Relaxed structures from a DFT study of gaseous SnMe3(SMe); name: (methanethiolato)trimethyltin

They can include metastable forms and fragments. An ion may have rearranged or come apart. Learned potentials proposed many of the starting structures.

The neutral form of SnMe3(SMe) (4 C, 12 H, 1 S and 1 Sn atoms, singlet), relaxed in ωB97X-D3(BJ):
18
pbc="F F F"
Sn 0.159 -0.015 0.504
C -1.683 -1.085 0.443
H -1.577 -2.061 0.939
H -1.995 -1.258 -0.597
H -2.471 -0.512 0.954
C 0.78 0.398 2.495
H 0.007 0.972 3.024
H 1.71 0.985 2.489
H 0.96 -0.539 3.043
C 1.651 -1.06 -0.601
H 1.85 -2.042 -0.143
H 1.321 -1.223 -1.637
H 2.585 -0.481 -0.617
C -0.696 1.528 -2.177
S -0.185 2.11 -0.535
H -1.615 0.927 -2.125
H 0.097 0.943 -2.663
H -0.899 2.414 -2.796

The cation of SnMe3(SMe) (4 C, 12 H, 1 S and 1 Sn atoms, charge +1, doublet), relaxed in ωB97X-D3(BJ):
18
pbc="F F F"
Sn -0.09 -0.699 0.122
C 0.693 -0.229 2.027
H 0.203 -0.873 2.772
H 1.775 -0.419 2.062
H 0.491 0.818 2.293
C 0.466 -2.533 -0.75
H -0.056 -3.352 -0.232
H 1.549 -2.692 -0.651
H 0.185 -2.556 -1.812
C -1.999 0.083 -0.328
H -2.759 -0.567 0.132
H -2.17 0.095 -1.414
H -2.119 1.095 0.081
C 0.731 2.492 -0.815
S 1.357 0.899 -1.3
H -0.256 2.615 -1.296
H 1.408 3.281 -1.167
H 0.591 2.542 0.275

The anion of SnMe3(SMe) (4 C, 12 H, 1 S and 1 Sn atoms, charge -1, doublet), relaxed in ωB97X-D3(BJ):
18
pbc="F F F"
Sn 0.396 -0.282 -0.158
C 0.199 -2.06 -1.537
H 1.175 -2.553 -1.68
H -0.189 -1.748 -2.521
H -0.506 -2.779 -1.08
C 0.838 -1.429 1.642
H 1.867 -1.825 1.62
H 0.73 -0.793 2.535
H 0.142 -2.282 1.722
C -1.739 0.114 0.077
H -1.89 0.873 0.86
H -2.258 -0.816 0.371
H -2.19 0.477 -0.862
C 0.645 3.097 -0.291
S 1.202 1.982 1.023
H 0.897 4.138 -0.033
H -0.447 3.035 -0.435
H 1.128 2.853 -1.252

The neutral form of SnMe2(SMe) (3 C, 9 H, 1 S and 1 Sn atoms, doublet), relaxed in ωB97X-D3(BJ):
14
pbc="F F F"
Sn 0.976 0.259 -0.059
C 1.878 -0.911 -1.618
H 2.147 -0.27 -2.47
H 1.154 -1.669 -1.954
H 2.783 -1.415 -1.25
C 0.118 -1.049 1.423
H 0.893 -1.719 1.822
H -0.321 -0.479 2.253
H -0.668 -1.652 0.941
C -1.858 1.81 0.299
S -0.861 1.349 -1.146
H -2.15 0.927 0.884
H -2.769 2.3 -0.072
H -1.322 2.519 0.946

The cation of SnMe2(SMe) (3 C, 9 H, 1 S and 1 Sn atoms, charge +1, singlet), relaxed in ωB97X-D3(BJ):
14
pbc="F F F"
Sn -0.339 -0.151 0.564
C 0.484 -1.665 -0.634
H 0.055 -1.593 -1.645
H 0.267 -2.652 -0.205
H 1.573 -1.516 -0.7
C -1.433 -0.407 2.333
H -1.684 0.572 2.76
H -2.354 -0.965 2.103
H -0.834 -0.992 3.047
C 0.93 1.838 -1.646
S -0.032 2.017 -0.11
H 1.098 2.862 -2.005
H 0.367 1.285 -2.407
H 1.902 1.367 -1.454

The anion of SnMe2(SMe) (3 C, 9 H, 1 S and 1 Sn atoms, charge -1, singlet), relaxed in ωB97X-D3(BJ):
14
pbc="F F F"
Sn 0.009 1.749 -0.403
C -1.803 0.682 0.312
H -2.648 0.903 -0.365
H -2.081 1.02 1.325
H -1.659 -0.412 0.332
C 0.49 0.199 -1.918
H 1.541 0.285 -2.246
H 0.323 -0.823 -1.536
H -0.157 0.342 -2.803
C 1.165 -0.914 1.461
S 1.552 0.855 1.387
H 1.827 -1.401 2.197
H 0.123 -1.085 1.772
H 1.32 -1.401 0.486
